Relaxed structures from a DFT study of these cases:
- an As dangling bond (backed by one As, one Ga and one In) with added Cl near the interface of Al2O3 on As-terminated In0.5Ga0.5As(001)
- an As dangling bond (backed by one As, one Ga and one In) near the interface of Al2O3 on As-terminated In0.5Ga0.5As(001)

They can include metastable forms and reference structures, such as a clean host or a free molecule. Learned potentials proposed many of the starting structures, and made any amorphous part.

A periodic cell (Al58As56ClGa24H3In24O81, charge -2), relaxed in r2SCAN:
247
Lattice="11.849 0 0 0 11.7451 0 -0.5169 -0.4714 31.2563" pbc="T T T"
As 3.938 4.664 0.054
As 1.007 0.621 0.285
As 8.204 7.628 0.308
As 8.797 1.684 0.423
As 10.658 4.721 0.409
H 5.231 5.367 0.408
As 0.642 6.414 0.496
As 3.598 9.378 0.635
As 9.747 9.53 0.681
In 6.354 2.545 1.186
In 5.91 8.655 1.537
In 11.697 2.576 1.558
Ga 2.842 11.507 1.635
Ga 2.637 5.644 1.821
Ga 9.073 5.803 1.914
In -0.016 8.523 1.903
Ga 8.87 11.553 1.888
As 4.4 1.344 2.872
As 7.47 4.2 3.021
As 4.261 7.1 3.116
As 1.466 4 3.223
As 7.381 10.071 3.242
As 1.546 10.077 3.292
As 10.28 1.236 3.38
As 10.244 7.194 3.52
Ga 3.025 2.675 4.53
Ga 8.793 2.753 4.608
In 5.823 5.579 4.554
Ga 2.935 8.56 4.635
In 5.746 11.614 4.57
In -0.017 5.531 4.742
Ga 8.745 8.64 4.77
In -0.036 11.482 4.816
As 1.639 1.26 6.123
As 7.4 1.274 6.081
As 4.268 4.147 6.112
As 1.55 7.113 6.127
As 7.357 7.096 6.115
As 4.243 10.09 6.113
As 10.118 4.173 6.176
As 10.132 10.065 6.23
In -0.056 2.693 7.537
Ga 2.889 5.639 7.543
In 5.841 2.705 7.599
Ga 8.758 5.687 7.582
In -0.085 8.55 7.602
In 5.815 8.61 7.579
Ga 2.904 11.527 7.609
Ga 8.759 11.582 7.575
As 10.149 1.274 9.032
As 1.493 4.215 9.024
As 4.205 7.121 9.034
As 4.242 1.256 9.104
As 7.397 4.226 9.073
As 10.115 7.135 9.084
As 1.499 10.065 9.064
As 7.408 10.105 9.052
Ga 2.849 2.765 10.479
Ga 8.795 2.758 10.473
In -0.154 5.623 10.505
In 5.763 5.675 10.53
Ga 2.841 8.563 10.498
Ga 8.763 8.653 10.515
In -0.12 11.544 10.495
In 5.849 11.549 10.567
As 1.431 1.36 11.927
As 4.242 10.012 11.95
As 7.433 1.362 11.995
As 10.126 4.15 12.02
As 4.175 4.194 12.026
As 1.418 7.112 11.965
As 7.362 7.175 11.961
As 10.126 10.129 12.007
Ga 2.855 -0.155 13.208
Ga 8.819 -0.055 13.449
Ga 2.712 5.615 13.436
Ga 8.693 5.653 13.353
In -0.147 8.606 13.439
In 5.844 2.801 13.518
In 5.814 8.6 13.533
In -0.128 2.729 13.565
As 1.448 10.28 14.69
As 4.169 1.224 14.752
As 9.987 7.099 14.821
As 7.452 10.246 14.848
As 4.062 7.07 14.852
As 7.336 4.398 15.033
As 10.14 1.324 15.138
As 1.419 4.186 15.112
Ga 2.926 8.893 16.054
In 5.658 -0.232 16.316
Ga 8.773 8.728 16.27
Ga 2.808 2.465 16.401
In 11.475 5.651 16.423
Ga 8.685 2.905 16.459
In -0.051 -0.246 16.554
In 5.522 5.7 16.562
As 0.724 7.962 17.124
As 6.578 7.967 17.498
H 8.417 0.322 17.768
As 2.124 0.527 17.783
As 7.301 1.35 17.774
As 4.535 3.524 17.752
As 10.69 9.408 17.805
As 4.636 9.588 17.766
As 9.93 4.517 18.265
Cl 1.732 7.743 19.136
Al 2.96 3.989 19.425
O 9.61 -0.253 19.744
O 1.341 4.655 19.734
O 6.838 5.952 19.838
O -0.048 1.97 19.939
Al -0.212 3.756 19.865
Al 6.879 7.892 19.913
Al 8.594 5.762 19.999
Al 1.534 1.071 20.064
Al 7.417 1.776 20.209
O 6.901 9.67 20.186
O 4.532 0.382 20.337
O 8.744 7.541 20.41
Al 10.365 1.07 20.505
O 9.086 2.355 20.53
O 2.716 2.496 20.538
O 3.765 5.234 20.504
Al 8.318 10.698 20.529
O 6.053 2.822 20.715
Al 5.635 10.878 20.719
Al 4.443 2.002 20.765
Al 5.412 5.806 20.872
Al 2.046 5.954 20.948
O 7.135 0.204 20.999
O 5.42 7.576 21.1
O 1.103 -0.075 21.302
O 11.097 3.891 21.587
O 8.693 5.004 21.627
O 0.311 6.465 21.601
O 2.643 7.522 21.607
Al 9.82 8.285 21.69
O -0.346 8.947 21.888
O 9.088 9.913 21.909
Al 9.279 3.356 22.027
Al 4.143 8.353 22.097
O 4.717 10.083 22.071
O 10.463 0.794 22.283
O 1.936 4.841 22.438
O 6.177 5.18 22.395
Al 1.042 7.895 22.45
Al 0.6 10.457 22.408
O 4.338 2.743 22.474
Al 6.117 3.381 22.466
Al 0.139 5.045 22.605
O 7.737 2.604 22.669
Al 2.685 3.332 22.824
Al 7.859 5.946 22.953
O 9.237 7.212 23.007
O 1.871 9.461 23.096
Al 11.376 1.909 23.332
O 1.201 2.526 23.313
Al 9.665 10.903 23.265
Al 4.741 11.044 23.63
O 10.043 3.04 23.678
O 5.826 0.82 23.763
O 4.094 7.78 23.798
O 11.347 10.794 23.849
O 8.425 0.122 24.06
O 3.485 0.593 24.145
Al 7.392 1.568 24.081
O 1.186 7.33 24.128
O 7.044 7.143 24.208
O 6.058 3.2 24.312
O 11.375 5.218 24.286
O 8.247 4.899 24.417
O 6.093 10.104 24.415
Al 4.591 2.007 24.504
O 8.987 9.524 24.541
O 3.197 3.399 24.635
Al 8.743 7.797 24.629
Al 2.535 8.612 24.608
Al 5.38 7.223 24.842
Al 9.91 4.331 24.904
O 3.714 10.037 24.879
O -0.059 1.463 25.003
Al 7.665 10.546 25.024
Al 1.455 2.479 25.213
Al 6.651 4.603 25.193
O 5.122 5.517 25.341
Al 0.783 6.061 25.329
Al -0.186 -0.212 25.425
Al 2.961 -0.223 25.697
O 7.755 1.679 25.916
Al 3.572 4.698 25.862
O 2.463 5.995 25.928
O 9.475 7.055 25.979
Al 5.268 9.916 26.033
O 1.303 10.828 25.967
O 0.907 3.834 26.178
O 2.399 1.402 26.267
O 4.883 2.096 26.325
O 5.314 8.157 26.337
O 9.794 3.487 26.444
O 2.181 8.529 26.356
O 10.252 0.115 26.482
Al 9.415 1.712 26.646
O 7.046 10.323 26.646
O 6.81 4.083 26.832
O 0.237 6.778 26.848
O 4.373 11.215 26.879
Al 6.473 2.335 26.998
Al 10.552 7.604 27.224
O 11.084 9.314 27.255
Al 1.079 9.642 27.38
O 3.329 3.941 27.485
Al 2.071 7.06 27.484
Al 3.378 2.126 27.567
Al 1.075 3.78 27.943
Al 10.541 10.875 27.994
Al 5.173 7.687 28.068
O 3.772 6.636 28.215
Al 9.639 3.764 28.334
Al 7.603 10.097 28.323
O 9.268 2.01 28.386
Al 6.705 4.905 28.399
O 6.547 6.641 28.436
O 0.375 11.202 28.379
O 8.301 8.542 28.453
O 1.716 2.194 28.587
O 11.306 4.185 28.643
O 1.582 5.455 28.642
Al 4.673 -0.431 28.66
O 6.775 2.131 28.71
O 1.695 8.515 28.689
O 8.973 11.18 28.697
O 8.424 4.983 28.781
O 10.301 6.836 28.823
O 4.657 9.241 28.752
O 4.327 1.412 28.883
Al 3.527 5.048 29.025
O 5.282 4.241 29.148
Al 8.398 6.919 29.122
O 2.891 11.081 29.147
O 6.459 11.265 29.061
Al 7.946 0.859 29.348
Al 1.473 0.516 29.37
Al -0.145 5.802 29.361
Al 3.019 9.326 29.587
Al 5.344 2.542 29.853
H 9.577 9.377 30.507

A periodic cell (Al58As56ClGa24H3In24O81, charge -1, net moment 1 μB), relaxed in r2SCAN:
247
Lattice="11.849 0 0 0 11.7451 0 -0.5169 -0.4714 31.2563" pbc="T T T"
As 0.916 0.731 0.232
As 7.951 2.083 0.187
As 4.162 4.737 0.215
As 8.123 7.763 0.256
As 10.667 4.878 0.418
H 5.266 5.769 0.388
As 0.695 6.533 0.493
As 9.609 9.729 0.62
As 3.465 9.365 0.651
In 11.818 2.781 1.551
In 5.802 8.746 1.55
Ga 2.656 11.493 1.605
Ga 8.531 0.036 1.721
In 5.749 2.965 1.654
Ga 2.641 5.749 1.902
Ga 9.021 5.977 1.87
In 11.712 8.648 1.863
As 4.122 1.342 3
As 10.088 1.421 3.098
As 7.4 4.444 3.105
As 4.198 7.223 3.19
As 7.262 10.212 3.198
As 1.431 4.145 3.291
As 1.403 10.164 3.309
As 10.154 7.338 3.51
In 5.666 -0.042 4.631
Ga 8.702 2.867 4.57
Ga 2.865 2.76 4.667
In 5.731 5.747 4.689
Ga 2.819 8.675 4.679
In 11.595 11.663 4.661
In 11.732 5.683 4.763
Ga 8.662 8.797 4.76
As 1.432 1.339 6.121
As 7.329 1.405 6.074
As 4.137 10.197 6.141
As 4.178 4.241 6.163
As 10.034 4.271 6.151
As 1.46 7.223 6.166
As 7.296 7.271 6.156
As 10.045 10.227 6.198
Ga 2.77 -0.111 7.62
Ga 8.678 -0.04 7.596
In 5.774 2.814 7.646
In 11.69 2.827 7.595
Ga 2.803 5.743 7.598
Ga 8.685 5.797 7.594
In 5.728 8.746 7.643
In 11.673 8.704 7.611
As 4.148 1.353 9.1
As 10.07 1.379 9.058
As 1.416 4.321 9.07
As 7.336 4.341 9.089
As 4.131 7.226 9.061
As 10.046 7.253 9.08
As 1.409 10.182 9.091
As 7.342 10.233 9.081
Ga 2.785 2.857 10.534
Ga 8.733 2.869 10.507
In 11.639 5.77 10.546
Ga 2.764 8.674 10.53
In 5.766 -0.079 10.602
In 11.657 -0.08 10.551
In 5.705 5.787 10.568
Ga 8.694 8.758 10.555
As 1.385 1.438 11.99
As 7.385 1.457 12.011
As 10.077 4.268 12.026
As 1.358 7.254 12.009
As 7.292 7.288 12
As 4.178 10.104 11.969
As 10.084 10.209 12.043
As 4.13 4.3 12.052
Ga 2.798 -0.108 13.294
Ga 8.647 5.761 13.378
Ga 8.775 0.026 13.479
In 5.809 2.894 13.545
Ga 2.683 5.756 13.468
In -0.167 2.865 13.595
In -0.189 8.733 13.554
In 5.724 8.697 13.594
As 4.132 1.315 14.757
As 1.471 10.307 14.843
As 9.962 7.169 14.859
As 7.374 10.347 14.88
As 7.326 4.478 15.034
As 3.986 7.196 14.951
As 10.133 1.403 15.134
As 1.375 4.37 15.095
Ga 8.638 8.739 16.247
Ga 2.811 2.709 16.328
In 5.565 -0.142 16.378
Ga 2.715 8.809 16.392
Ga 8.724 3.013 16.465
In 5.506 5.766 16.549
In -0.256 5.944 16.527
In 0.083 0.004 16.59
As 6.567 7.983 17.549
As 10.789 9.488 17.514
H 8.392 0.376 17.688
As 7.293 1.428 17.695
As 4.604 3.573 17.705
As 2.181 0.913 17.841
As 0.804 7.941 17.841
As 4.68 9.647 17.894
As 10.042 4.508 18.189
Al 3.023 3.895 19.428
O 9.559 11.329 19.63
O 1.422 4.59 19.745
Al -0.135 3.648 19.807
O 6.914 5.844 19.818
O -0.054 1.816 19.904
Al 8.681 5.649 19.958
Al 6.931 7.765 19.95
Al 7.392 1.721 20.121
Cl 1.349 10.421 20.084
O 6.892 9.525 20.204
Al 1.553 1.008 20.303
Al 10.285 0.962 20.32
O 4.409 0.313 20.399
O 9.074 2.27 20.411
O 8.788 7.432 20.412
O 3.852 5.153 20.468
Al 8.261 10.593 20.475
Al 5.529 10.738 20.531
O 6.057 2.749 20.726
O 7.054 0.117 20.812
O 2.761 2.51 20.765
Al 4.477 1.909 20.883
Al 5.496 5.673 20.859
Al 2.146 5.842 21.016
O 5.461 7.435 21.114
O 2.605 7.525 21.393
O 11.204 3.736 21.518
O 8.813 4.817 21.538
O 0.431 6.223 21.697
Al 9.768 8.199 21.755
O 11.452 8.79 21.897
O 9.035 9.835 21.886
O 1.043 0.533 22.048
Al 9.423 3.161 21.984
Al 4.125 8.259 22.01
O 4.709 9.979 21.992
O 10.353 0.676 22.102
Al 0.691 10.46 22.314
O 6.301 5.05 22.377
Al 1.014 7.791 22.395
Al 6.237 3.255 22.5
O 2.259 4.88 22.517
O 7.837 2.439 22.626
O 4.462 2.626 22.579
Al 0.393 4.693 22.682
Al 2.79 3.265 22.78
Al 8.006 5.689 22.867
Al -0.146 1.639 23.019
O 9.115 7.088 23.019
O 1.894 9.399 23.026
Al 9.739 10.976 23.026
O 1.118 2.919 23.304
O 10.245 2.784 23.601
Al 4.794 10.937 23.554
O 4.073 7.68 23.727
O 11.315 10.656 23.735
O 5.919 0.709 23.755
O 8.478 -0.109 24.028
Al 7.527 1.388 24.018
O 3.556 0.501 24.117
O 1.188 7.34 24.13
O 6.174 3.158 24.349
O 8.431 4.685 24.305
O -0.357 5.096 24.309
O 6.111 9.928 24.334
Al 4.672 1.915 24.45
O 7.017 6.676 24.484
Al 2.537 8.577 24.553
O 0.28 1.202 24.711
O 3.212 3.22 24.65
Al 8.728 7.487 24.74
O 8.955 9.179 24.689
Al 10.067 4.096 24.8
Al 5.282 7.08 24.845
O 3.753 9.948 24.831
Al 7.71 10.294 24.933
Al 6.722 4.755 25.06
Al 1.537 2.366 25.207
Al -0.097 -0.367 25.275
O 5.01 5.386 25.3
Al 0.755 6.106 25.313
Al 3.008 -0.323 25.658
O 7.923 1.616 25.792
Al 3.539 4.549 25.834
O 1.354 10.653 25.902
O 2.393 5.817 25.954
Al 5.294 9.808 25.965
O 9.566 6.782 26.052
O 2.461 1.251 26.313
O 4.952 1.957 26.268
O 0.926 3.547 26.303
O 5.286 8.053 26.329
O 2.269 8.384 26.332
O 10.446 0.099 26.421
O 9.905 3.377 26.41
Al 9.526 1.627 26.597
O 7.053 10.224 26.574
Al 6.58 2.384 26.671
O 6.871 4.142 26.708
O 0.287 6.696 26.94
O 4.395 11.061 26.878
O 11.141 9.22 27.231
Al 10.563 7.521 27.265
Al 1.143 9.497 27.326
Al 3.508 1.982 27.544
O 3.477 3.799 27.478
Al 2.136 6.932 27.471
Al 10.66 10.818 27.913
Al 1.096 3.588 28.02
Al 5.194 7.589 28.061
Al 9.697 3.693 28.242
O 3.828 6.483 28.246
Al 7.697 9.989 28.204
O 6.906 2.015 28.346
Al 6.769 4.837 28.32
O 8.428 8.439 28.345
O 9.381 1.915 28.364
O 6.591 6.57 28.444
O 0.487 11.071 28.376
O 9.058 11.11 28.598
Al 4.762 11.177 28.637
O 1.861 2.078 28.667
O 11.339 4.077 28.702
O 1.679 5.241 28.726
O 1.772 8.406 28.668
O 8.476 4.891 28.753
O 4.705 9.123 28.81
O 4.472 1.294 28.903
O 10.347 6.751 28.877
Al 3.612 4.852 28.976
O 6.568 11.143 28.996
Al 7.997 0.79 29.134
Al 8.45 6.838 29.088
O 5.435 4.073 29.186
O 2.989 11.007 29.205
Al -0.083 5.71 29.341
Al 1.557 0.408 29.353
Al 5.703 2.329 29.636
Al 3.053 9.246 29.588
H 9.498 9.465 30.441

A periodic cell (Al58As56ClGa24H3In24O81), relaxed in r2SCAN:
247
Lattice="11.849 0 0 0 11.7451 0 -0.5169 -0.4714 31.2563" pbc="T T T"
As 0.927 0.745 0.233
As 4.142 4.705 0.213
As 7.953 2.083 0.252
As 8.12 7.741 0.262
As 10.65 4.836 0.394
H 5.25 5.729 0.41
As 0.671 6.504 0.482
As 9.603 9.703 0.641
As 3.474 9.367 0.66
In 11.803 2.765 1.564
In 5.801 8.722 1.559
Ga 2.651 11.484 1.611
Ga 8.528 0.009 1.745
In 5.725 2.944 1.689
Ga 2.62 5.718 1.896
Ga 9.01 5.94 1.856
In 11.699 8.611 1.876
As 4.109 1.311 3.014
As 10.088 1.391 3.107
As 7.392 4.421 3.109
As 4.187 7.19 3.174
As 7.26 10.177 3.207
As 1.42 4.119 3.295
As 1.394 10.138 3.299
As 10.142 7.288 3.507
Ga 8.693 2.835 4.567
In 5.66 11.667 4.634
Ga 2.851 2.729 4.67
In 5.718 5.721 4.684
Ga 2.812 8.644 4.659
In 11.589 11.623 4.662
In 11.722 5.647 4.769
Ga 8.657 8.753 4.759
As 1.425 1.296 6.117
As 7.327 1.366 6.066
As 10.024 4.231 6.147
As 1.46 7.191 6.148
As 4.129 10.153 6.129
As 4.173 4.206 6.154
As 7.288 7.231 6.151
As 10.042 10.183 6.192
Ga 8.672 -0.084 7.582
In 5.769 2.773 7.631
In 11.676 2.779 7.582
Ga 2.797 5.709 7.578
Ga 8.673 5.752 7.584
In 5.718 8.705 7.631
In 11.672 8.658 7.597
Ga 2.764 11.586 7.607
As 10.059 1.332 9.047
As 1.408 4.28 9.038
As 4.13 7.177 9.048
As 4.146 1.302 9.075
As 7.33 4.292 9.08
As 10.046 7.203 9.059
As 1.411 10.125 9.08
As 7.336 10.187 9.062
In 11.652 -0.137 10.519
Ga 2.78 2.815 10.482
Ga 8.721 2.817 10.496
In 11.619 5.702 10.521
Ga 2.768 8.617 10.518
Ga 8.693 8.707 10.519
In 5.761 -0.128 10.579
In 5.697 5.735 10.552
As 1.381 1.404 11.931
As 7.366 1.41 12
As 4.121 4.23 12.022
As 10.073 4.2 12.021
As 1.36 7.165 11.978
As 7.311 7.223 11.967
As 4.185 10.051 11.954
As 10.068 10.164 12.008
Ga 2.804 -0.118 13.22
Ga 2.667 5.655 13.441
Ga 8.645 5.697 13.367
Ga 8.76 -0.022 13.453
In 5.792 2.847 13.536
In 5.765 8.641 13.549
In -0.2 8.655 13.464
In -0.17 2.778 13.569
As 1.418 10.309 14.71
As 4.135 1.247 14.755
As 9.952 7.128 14.832
As 4.029 7.093 14.861
As 7.411 10.273 14.857
As 7.308 4.424 15.042
As 10.115 1.342 15.121
As 1.392 4.22 15.11
Ga 2.897 8.913 16.079
In 5.621 -0.207 16.334
Ga 8.741 8.755 16.28
Ga 2.784 2.495 16.399
In 11.458 5.682 16.426
Ga 8.671 2.914 16.453
In -0.075 -0.217 16.574
In 5.494 5.716 16.572
As 0.708 7.984 17.147
As 6.558 7.973 17.501
H 8.42 0.311 17.732
As 4.542 3.507 17.745
As 2.125 0.552 17.782
As 7.308 1.344 17.767
As 10.666 9.432 17.815
As 4.623 9.598 17.786
As 9.961 4.479 18.252
Cl 1.69 7.741 19.164
Al 2.992 3.954 19.442
O 9.624 -0.282 19.736
O 1.374 4.617 19.748
O 6.864 5.913 19.825
Al -0.18 3.716 19.864
Al 6.906 7.852 19.909
O -0.008 1.931 19.963
Al 8.621 5.717 19.975
Al 1.574 1.038 20.087
Al 7.46 1.74 20.201
O 6.928 9.627 20.185
O 4.545 0.343 20.326
O 8.776 7.493 20.398
Al 10.399 1.024 20.5
O 9.134 2.315 20.52
O 3.801 5.187 20.525
Al 8.342 10.656 20.524
O 2.749 2.48 20.633
O 6.092 2.792 20.707
Al 5.653 10.835 20.694
Al 4.494 1.959 20.768
Al 5.451 5.762 20.874
O 7.155 0.167 20.984
Al 2.081 5.9 20.976
O 5.457 7.529 21.109
O 1.165 -0.128 21.308
O 11.134 3.856 21.589
O 8.73 4.954 21.598
O 0.352 6.41 21.642
O 2.676 7.467 21.624
Al 9.866 8.231 21.671
O -0.3 8.896 21.907
O 9.132 9.855 21.888
Al 9.335 3.318 22.012
Al 4.177 8.307 22.095
O 4.749 10.037 22.06
O 10.506 0.727 22.279
O 1.975 4.765 22.45
O 6.23 5.138 22.399
Al 0.669 10.4 22.404
O 4.406 2.662 22.499
Al 6.174 3.338 22.461
Al 1.08 7.837 22.484
O 7.789 2.554 22.641
Al 0.188 4.979 22.626
Al 2.709 3.221 22.741
Al 7.921 5.897 22.923
O 9.287 7.154 22.991
O 1.924 9.401 23.115
Al 9.746 10.836 23.23
Al 11.416 1.833 23.344
O 1.243 2.427 23.315
Al 4.797 10.982 23.618
O 10.093 2.981 23.674
O 5.894 0.753 23.752
O 4.142 7.739 23.803
O 11.418 10.754 23.846
O 8.481 0.019 24.015
Al 7.483 1.476 24.011
O 3.538 0.523 24.137
O 1.233 7.278 24.175
O 6.112 3.162 24.311
O -0.396 5.143 24.322
O 7.107 7.058 24.251
Al 4.638 1.952 24.438
O 8.319 4.846 24.381
O 6.146 10.016 24.401
O 9.068 9.435 24.54
O 3.228 3.32 24.617
Al 8.827 7.711 24.63
Al 2.595 8.56 24.618
Al 5.43 7.19 24.847
Al 9.962 4.279 24.894
O 3.778 9.981 24.892
O -0.029 1.42 25.039
Al 7.732 10.451 24.981
Al 6.695 4.619 25.12
Al 1.531 2.413 25.212
O 5.144 5.482 25.306
Al -0.119 -0.273 25.423
Al 0.84 6.004 25.372
Al 3.025 -0.284 25.695
O 7.905 1.662 25.808
Al 3.628 4.619 25.826
O 2.519 5.914 25.978
O 9.594 6.961 25.964
Al 5.333 9.864 26.024
O 1.365 10.752 25.97
O 1.002 3.742 26.229
O 2.46 1.326 26.289
O 4.946 1.981 26.266
O 9.873 3.449 26.449
O 5.365 8.108 26.366
O 2.259 8.45 26.375
O 10.321 0.031 26.497
Al 9.534 1.662 26.606
O 7.126 10.284 26.619
Al 6.566 2.318 26.773
O 6.844 4.079 26.764
O 4.426 11.132 26.907
O 0.32 6.674 26.951
Al 10.613 7.537 27.245
O 11.159 9.238 27.28
Al 1.15 9.56 27.377
Al 3.512 2.035 27.548
O 3.522 3.853 27.467
Al 2.173 6.986 27.507
Al 1.127 3.669 27.98
Al 10.627 10.811 28.004
Al 5.23 7.626 28.093
Al 9.709 3.707 28.304
O 3.858 6.533 28.288
Al 7.692 10.026 28.284
O 9.388 1.933 28.377
O 6.905 2.009 28.437
Al 6.775 4.838 28.357
O 6.607 6.571 28.444
O 8.391 8.468 28.39
O 0.464 11.124 28.397
O 1.851 2.133 28.618
O 11.37 4.115 28.67
O 1.712 5.288 28.719
O 1.772 8.439 28.701
O 9.057 11.115 28.742
Al 4.755 11.22 28.674
O 8.482 4.908 28.765
O 10.344 6.766 28.841
O 4.709 9.166 28.815
O 4.456 1.341 28.921
Al 3.637 4.889 28.994
O 6.549 11.173 29.044
Al 8.449 6.859 29.103
Al 8.014 0.809 29.224
O 5.441 4.093 29.226
O 2.972 11.039 29.197
Al -0.066 5.749 29.323
Al 1.55 0.464 29.361
Al 3.061 9.278 29.611
Al 5.68 2.353 29.714
H 9.509 9.429 30.467

A periodic cell (Al58As56ClGa24H3In24O81), relaxed in r2SCAN:
247
Lattice="11.849 0 0 0 11.7451 0 -0.5169 -0.4714 31.2563" pbc="T T T"
As 0.908 0.728 0.236
As 7.953 2.081 0.2
As 4.162 4.741 0.225
As 8.12 7.767 0.259
As 10.665 4.887 0.423
H 5.265 5.774 0.395
As 0.696 6.538 0.499
As 9.605 9.732 0.625
As 3.464 9.372 0.661
In 11.814 2.785 1.546
In 5.804 8.754 1.546
Ga 2.652 11.5 1.609
Ga 8.527 0.039 1.725
In 5.747 2.969 1.656
Ga 2.636 5.754 1.905
Ga 9.017 5.984 1.873
In 11.709 8.654 1.861
As 4.115 1.351 3.001
As 10.083 1.429 3.098
As 7.395 4.451 3.105
As 4.19 7.234 3.187
As 7.255 10.217 3.202
As 1.423 4.149 3.291
As 1.397 10.171 3.31
As 10.148 7.347 3.51
In 5.658 -0.034 4.625
Ga 8.696 2.875 4.565
Ga 2.858 2.769 4.663
In 5.725 5.757 4.68
Ga 2.811 8.683 4.674
In 11.589 11.672 4.654
In 11.724 5.69 4.756
Ga 8.656 8.806 4.756
As 1.424 1.348 6.117
As 7.321 1.414 6.07
As 10.024 4.283 6.148
As 4.127 10.208 6.138
As 4.169 4.255 6.157
As 1.449 7.232 6.162
As 7.288 7.279 6.15
As 10.037 10.24 6.193
Ga 2.762 -0.097 7.611
Ga 8.669 -0.028 7.584
In 5.766 2.827 7.633
In 11.681 2.837 7.581
Ga 2.793 5.754 7.585
Ga 8.673 5.808 7.584
In 11.663 8.717 7.597
In 5.719 8.757 7.628
As 4.119 7.24 9.049
As 4.138 1.372 9.093
As 10.057 1.396 9.05
As 1.405 4.333 9.061
As 7.323 4.354 9.084
As 10.033 7.269 9.069
As 1.397 10.196 9.082
As 7.332 10.244 9.07
In 11.648 -0.06 10.533
Ga 2.774 2.876 10.52
Ga 8.72 2.884 10.494
In 11.621 5.78 10.521
Ga 2.756 8.69 10.507
Ga 8.678 8.768 10.534
In 5.76 -0.062 10.58
In 5.686 5.798 10.55
As 4.166 10.126 11.948
As 1.369 1.464 11.98
As 7.375 1.47 12.002
As 10.06 4.29 12.016
As 1.346 7.263 11.985
As 7.272 7.299 11.985
As 10.069 10.224 12.024
As 4.112 4.32 12.05
Ga 2.792 -0.08 13.263
Ga 8.62 5.776 13.358
Ga 8.769 0.036 13.456
In 5.798 2.911 13.525
Ga 2.656 5.775 13.452
In -0.199 8.74 13.506
In -0.183 2.895 13.58
In 5.707 8.719 13.564
As 4.12 1.337 14.741
As 9.939 7.188 14.838
As 1.441 10.347 14.801
As 3.965 7.215 14.939
As 7.353 10.372 14.863
As 7.311 4.491 15.028
As 10.11 1.431 15.119
As 1.361 4.392 15.108
Ga 8.536 8.712 16.214
Ga 2.811 2.72 16.323
Ga 2.832 8.952 16.324
In 5.568 -0.098 16.364
Ga 8.684 3.007 16.459
In 5.481 5.768 16.529
In 11.475 5.861 16.526
In 0.099 0.105 16.561
As 10.781 9.542 17.353
As 6.529 7.981 17.552
As 0.685 8.064 17.564
H 8.389 0.381 17.704
As 7.287 1.429 17.727
As 4.601 3.585 17.696
As 2.199 0.906 17.836
As 4.681 9.679 17.877
As 10.013 4.465 18.222
Al 3.029 3.889 19.435
O 9.594 11.298 19.614
O 1.426 4.588 19.746
Al -0.125 3.636 19.823
O 6.906 5.856 19.818
O -0.044 1.804 19.909
Al 8.669 5.652 19.974
Al 6.925 7.771 19.959
Cl 1.369 10.398 20.075
Al 7.402 1.726 20.165
O 6.894 9.54 20.189
Al 10.3 0.936 20.332
Al 1.559 0.995 20.307
O 4.451 0.308 20.388
O 9.094 2.252 20.419
O 8.788 7.437 20.405
O 3.855 5.145 20.476
Al 8.289 10.583 20.472
Al 5.575 10.759 20.603
O 2.769 2.488 20.729
O 6.051 2.747 20.733
O 7.098 0.114 20.85
Al 4.476 1.901 20.895
Al 5.493 5.68 20.87
Al 2.159 5.825 21.038
O 5.456 7.446 21.114
O 2.608 7.516 21.385
O 11.2 3.739 21.52
O 8.804 4.812 21.544
O 0.442 6.21 21.702
Al 9.776 8.187 21.759
O 11.462 8.778 21.893
O 9.044 9.819 21.882
O 1.053 0.514 22.044
Al 9.427 3.16 21.991
Al 4.117 8.264 22.023
O 4.722 9.982 22.015
O 10.364 0.637 22.109
Al 0.698 10.444 22.322
O 6.296 5.05 22.378
Al 1.021 7.779 22.404
Al 6.229 3.256 22.508
O 2.267 4.873 22.537
O 7.832 2.436 22.617
O 4.451 2.618 22.585
Al 0.395 4.68 22.695
Al 2.794 3.265 22.829
Al 8.002 5.684 22.885
Al -0.141 1.614 23.028
O 9.123 7.077 23.017
O 1.911 9.384 23.022
Al 9.74 10.938 23.053
O 1.115 2.906 23.3
O 10.248 2.768 23.601
Al 4.796 10.932 23.583
O 4.076 7.671 23.731
O 11.329 10.636 23.746
O 5.921 0.706 23.753
O 8.481 -0.107 24.031
Al 7.53 1.388 24.021
O 3.561 0.492 24.138
O 1.187 7.335 24.137
O 6.173 3.153 24.349
O 8.432 4.668 24.312
O -0.356 5.085 24.317
O 6.117 9.928 24.35
Al 4.679 1.904 24.468
O 7.025 6.671 24.476
Al 2.54 8.568 24.568
O 8.965 9.193 24.647
O 0.295 1.181 24.715
O 3.211 3.208 24.671
Al 8.737 7.498 24.733
Al 10.071 4.079 24.808
Al 5.288 7.071 24.85
O 3.759 9.936 24.845
Al 7.717 10.299 24.944
Al 6.726 4.742 25.075
Al 1.539 2.345 25.235
O 5.015 5.378 25.306
Al 0.75 6.104 25.324
Al -0.089 11.361 25.289
Al 3.016 -0.336 25.68
O 7.923 1.61 25.797
Al 3.544 4.545 25.852
O 1.364 10.637 25.91
O 2.387 5.803 25.96
O 9.568 6.799 26.048
Al 5.307 9.795 25.983
O 2.467 1.236 26.335
O 4.958 1.949 26.28
O 0.92 3.527 26.319
O 5.296 8.04 26.335
O 2.273 8.369 26.343
O 10.45 0.09 26.426
O 9.906 3.366 26.418
Al 9.526 1.616 26.608
O 7.072 10.205 26.585
Al 6.585 2.369 26.691
O 6.871 4.129 26.719
O 0.282 6.692 26.948
O 4.409 11.051 26.89
O 11.144 9.218 27.237
Al 10.556 7.522 27.278
Al 1.147 9.485 27.338
O 3.481 3.79 27.49
Al 2.134 6.917 27.485
Al 3.512 1.974 27.564
Al 10.667 10.814 27.925
Al 1.096 3.578 28.036
Al 5.196 7.576 28.069
O 3.832 6.47 28.249
Al 7.71 9.975 28.219
Al 9.7 3.682 28.253
Al 6.771 4.828 28.333
O 8.447 8.425 28.345
O 9.384 1.904 28.373
O 6.912 2.002 28.362
O 0.495 11.065 28.382
O 6.596 6.562 28.452
O 9.067 11.101 28.612
O 1.869 2.072 28.683
O 11.34 4.067 28.716
O 1.679 5.236 28.731
O 1.774 8.394 28.679
Al 4.77 11.166 28.651
O 8.479 4.88 28.761
O 4.708 9.111 28.817
O 4.48 1.283 28.916
O 10.347 6.74 28.885
Al 3.616 4.844 28.988
O 6.577 11.129 29.007
Al 8.002 0.778 29.149
Al 8.454 6.827 29.097
O 5.438 4.062 29.198
O 2.994 10.998 29.211
Al 1.563 0.4 29.363
Al -0.084 5.703 29.35
Al 3.055 9.237 29.595
Al 5.708 2.32 29.651
H 9.492 9.471 30.447
